Relaxed structures from a DFT study of these cases, among others:
- the (021) surface of ZrSi2 (Cmcm)
- the (001) surface of ZrSi2 (Cmcm)
- the (011) surface of ZrSi2 (Cmcm)
- the (130) surface of ZrSi2 (Cmcm)
- the (131) surface of ZrSi2 (Cmcm)
- the (111) surface of ZrSi2 (Cmcm)
- the (110) surface of ZrSi2 (Cmcm)
- the (010) surface of ZrSi2 (Cmcm)

They can include metastable forms and reference structures, such as a clean host or a free molecule. Learned potentials proposed many of the starting structures, and made any amorphous part.

A slab (32 Si and 16 Zr atoms), relaxed in rev-vdW-DF2 with the first 12 atoms held:
48
Lattice="3.6744 0 0 0 14.7894 0 0 0 26" pbc="T T F"
Si 2.756 0.787 11.546
Si 0.919 3.693 11.546
Zr 2.756 5.834 11.546
Zr 0.919 8.956 11.546
Si 2.756 11.096 11.546
Si 0.919 14.003 11.546
Zr 0.919 1.561 13.395
Si 2.756 3.701 13.395
Si 0.919 6.608 13.395
Si 2.756 8.181 13.395
Si 0.919 11.088 13.395
Zr 2.756 13.229 13.395
Si 0.919 6.666 5.832
Si 2.756 8.121 5.834
Zr 0.919 1.531 6.11
Si 2.756 3.615 6.125
Si 0.919 11.175 6.125
Zr 2.756 13.258 6.11
Si 0.919 3.679 7.801
Zr 2.756 5.845 7.835
Zr 0.919 8.944 7.833
Si 2.756 11.111 7.801
Si 2.756 0.799 7.855
Si 0.919 13.991 7.855
Zr 0.919 1.541 9.715
Si 2.756 3.702 9.702
Si 0.919 6.61 9.676
Si 2.756 8.181 9.675
Si 0.919 11.087 9.702
Zr 2.756 13.248 9.715
Si 0.918 3.692 15.24
Zr 2.756 5.854 15.227
Zr 0.918 8.936 15.227
Si 2.756 11.097 15.24
Si 2.756 0.785 15.266
Si 0.919 14.003 15.267
Zr 0.919 1.55 17.106
Si 2.756 3.715 17.141
Si 0.919 6.595 17.087
Si 2.756 8.193 17.087
Si 0.918 11.073 17.141
Zr 2.756 13.24 17.109
Si 0.918 3.779 18.817
Zr 2.756 5.863 18.831
Zr 0.918 8.926 18.832
Si 2.756 11.009 18.816
Si 2.756 0.731 19.111
Si 0.919 14.065 19.106

A slab (30 Si and 16 Zr atoms), relaxed in rev-vdW-DF2 with the first 10 atoms held:
46
Lattice="3.6976 0 0 0 15.239 0 0 0 27" pbc="T T F"
Zr 1.849 11.82 11.349
Si 1.849 4.952 11.536
Si 0 14.098 11.915
Zr 0 7.23 12.102
Si 1.849 1.688 12.618
Si 1.849 9.299 12.616
Zr 0 3.757 13.132
Si 0 12.128 13.319
Si 1.849 6.035 13.698
Zr 1.849 14.406 13.885
Si 0 14.229 6.125
Zr 0 5.53 6.181
Si 1.849 7.519 6.392
Zr 1.849 0.93 6.833
Si 0 3.013 7.287
Si 0 10.618 7.337
Zr 1.849 12.769 7.738
Si 1.849 5.768 8.003
Zr 0 8.083 8.447
Si 0 14.946 8.366
Si 1.849 2.587 9.008
Si 1.849 10.206 8.953
Zr 0 4.647 9.612
Si 0 12.961 9.719
Si 1.849 6.936 10.117
Zr 1.849 0.054 10.316
Si 0 2.115 10.837
Si 0 9.745 10.819
Si 0 1.242 14.414
Si 0 8.873 14.397
Zr 1.849 10.934 14.918
Si 1.849 4.05 15.116
Si 0 13.264 15.515
Zr 0 6.34 15.621
Si 1.849 8.401 16.226
Si 1.849 0.78 16.281
Zr 0 2.904 16.785
Si 0 11.279 16.869
Si 1.849 5.219 17.23
Zr 1.849 13.457 17.496
Si 0 0.368 17.897
Si 0 7.974 17.946
Zr 1.849 10.057 18.401
Si 1.849 3.468 18.841
Zr 0 5.457 19.052
Si 0 11.997 19.109

A slab (30 Si and 14 Zr atoms), relaxed in rev-vdW-DF2 with the first 10 atoms held:
44
Lattice="3.6976 0 0 0 15.239 0 0 0 26" pbc="T T F"
Zr 1.849 11.82 11.162
Si 1.849 4.952 11.349
Si 0 14.098 11.728
Zr 0 7.23 11.915
Si 1.849 1.688 12.431
Si 1.849 9.299 12.429
Zr 0 3.757 12.945
Si 0 12.128 13.132
Si 1.849 6.035 13.511
Zr 1.849 14.406 13.698
Si 0 14.203 5.954
Si 1.849 9.45 6.312
Zr 1.849 0.914 6.652
Si 0 10.742 7.143
Si 0 2.951 7.172
Zr 1.849 12.779 7.567
Si 1.849 6.02 7.678
Si 0 14.998 8.188
Zr 0 8.108 8.337
Si 1.849 2.608 8.815
Si 1.849 10.159 8.924
Zr 0 4.702 9.355
Si 0 13.023 9.557
Si 1.849 6.859 9.902
Zr 1.849 0.058 10.156
Si 0 9.719 10.631
Si 0 2.136 10.656
Si 0 1.268 14.229
Si 0 8.851 14.205
Zr 1.849 10.929 14.705
Si 1.849 4.128 14.959
Si 0 13.204 15.303
Zr 0 6.285 15.506
Si 1.849 0.828 15.936
Si 1.849 8.379 16.045
Zr 0 2.879 16.524
Si 0 11.228 16.672
Si 1.849 4.967 17.182
Zr 1.849 13.447 17.293
Si 0 0.245 17.717
Si 0 8.036 17.689
Zr 1.849 10.073 18.209
Si 1.849 1.538 18.548
Si 0 12.024 18.906

A slab (28 Si and 14 Zr atoms), relaxed in rev-vdW-DF2 with the first 10 atoms held:
42
Lattice="3.6976 0 0 0 15.239 0 0 0 26" pbc="T T F"
Zr 1.849 11.82 10.783
Si 1.849 4.952 10.97
Si 0 14.098 11.349
Zr 0 7.23 11.536
Si 1.849 9.299 12.05
Si 1.849 1.688 12.052
Zr 0 3.757 12.566
Si 0 12.128 12.753
Si 1.849 6.035 13.132
Zr 1.849 14.406 13.319
Si 1.849 9.354 5.959
Zr 1.849 1.01 6.39
Si 0 2.962 6.808
Si 0 10.699 6.75
Si 1.849 6.016 7.308
Zr 1.849 12.634 7.292
Si 0 14.761 7.552
Zr 0 8.092 7.955
Si 1.849 2.602 8.468
Si 1.849 10.152 8.56
Zr 0 4.721 8.983
Si 0 13.026 9.195
Si 1.849 6.869 9.53
Zr 1.849 0.028 9.724
Si 0 2.11 10.277
Si 0 9.719 10.255
Si 0 1.268 13.847
Si 0 8.877 13.824
Zr 1.849 10.959 14.378
Si 1.849 4.118 14.571
Si 0 13.2 14.907
Zr 0 6.266 15.119
Si 1.849 0.835 15.541
Si 1.849 8.385 15.634
Zr 0 2.895 16.147
Si 0 11.465 16.549
Si 1.849 4.971 16.794
Zr 1.849 13.593 16.809
Si 0 8.024 17.294
Si 0 0.288 17.351
Zr 1.849 9.976 17.712
Si 1.849 1.633 18.143

A slab (30 Si and 16 Zr atoms), relaxed in rev-vdW-DF2 with the first 8 atoms held:
46
Lattice="3.6976 0 0 0 15.239 0 0 0 27" pbc="T T F"
Si 0 2.123 11.863
Si 0 9.75 11.865
Zr 1.849 11.82 12.379
Si 1.849 4.952 12.566
Si 0 14.098 12.945
Zr 0 7.23 13.132
Si 1.849 1.688 13.648
Si 1.849 9.299 13.646
Zr 0 9.041 6.203
Si 1.849 3.427 6.633
Si 1.849 10.997 6.613
Zr 0 5.491 7.113
Si 0 14.144 7.154
Si 1.849 7.611 7.435
Zr 1.849 0.904 7.824
Si 0 3.008 8.245
Si 0 10.648 8.275
Zr 1.849 12.771 8.772
Si 1.849 5.809 9.004
Si 0 14.929 9.379
Zr 0 8.085 9.551
Si 1.849 2.573 10.087
Si 1.849 10.17 10.094
Zr 0 4.654 10.62
Si 0 12.997 10.773
Si 1.849 6.921 11.161
Zr 1.849 0.049 11.338
Zr 0 3.761 14.173
Si 0 12.128 14.35
Si 1.849 6.052 14.738
Zr 1.849 14.396 14.891
Si 0 1.238 15.424
Si 0 8.88 15.418
Zr 1.849 10.964 15.96
Si 1.849 4.12 16.133
Si 0 13.24 16.507
Zr 0 6.278 16.74
Si 1.849 8.401 17.236
Si 1.849 0.802 17.267
Zr 0 2.906 17.687
Si 0 11.439 18.076
Si 1.849 4.905 18.357
Zr 1.849 13.559 18.398
Si 0 0.383 18.879
Si 0 8.052 18.898
Zr 1.849 10.008 19.308

A slab (30 Si and 14 Zr atoms), relaxed in rev-vdW-DF2 with the first 8 atoms held:
44
Lattice="3.6976 0 0 0 15.239 0 0 0 26" pbc="T T F"
Si 0 2.123 11.349
Si 0 9.75 11.351
Zr 1.849 11.82 11.865
Si 1.849 4.952 12.052
Si 0 14.098 12.431
Zr 0 7.23 12.618
Si 1.849 1.688 13.134
Si 1.849 9.299 13.132
Si 1.849 3.387 6.109
Zr 0 5.447 6.611
Si 1.849 9.803 6.622
Si 0 14.156 6.636
Si 1.849 7.468 6.68
Zr 1.849 0.904 7.327
Si 0 2.981 7.744
Si 0 10.713 7.89
Zr 1.849 12.774 8.262
Si 1.849 5.814 8.489
Zr 0 8.119 8.91
Si 0 14.938 8.862
Si 1.849 2.572 9.582
Si 1.849 10.184 9.604
Zr 0 4.661 10.112
Si 0 13.018 10.265
Si 1.849 6.935 10.61
Zr 1.849 0.048 10.832
Zr 0 3.762 13.651
Si 0 12.115 13.873
Si 1.849 6.031 14.218
Zr 1.849 14.388 14.371
Si 0 1.238 14.901
Si 0 8.866 14.879
Si 1.849 4.111 15.621
Zr 1.849 10.931 15.573
Si 0 13.236 15.994
Zr 0 6.275 16.221
Si 1.849 8.336 16.593
Si 1.849 0.829 16.739
Zr 0 2.906 17.156
Si 1.849 4.893 17.847
Si 0 11.582 17.802
Si 0 9.246 17.862
Zr 1.849 13.602 17.872
Si 0 0.423 18.375
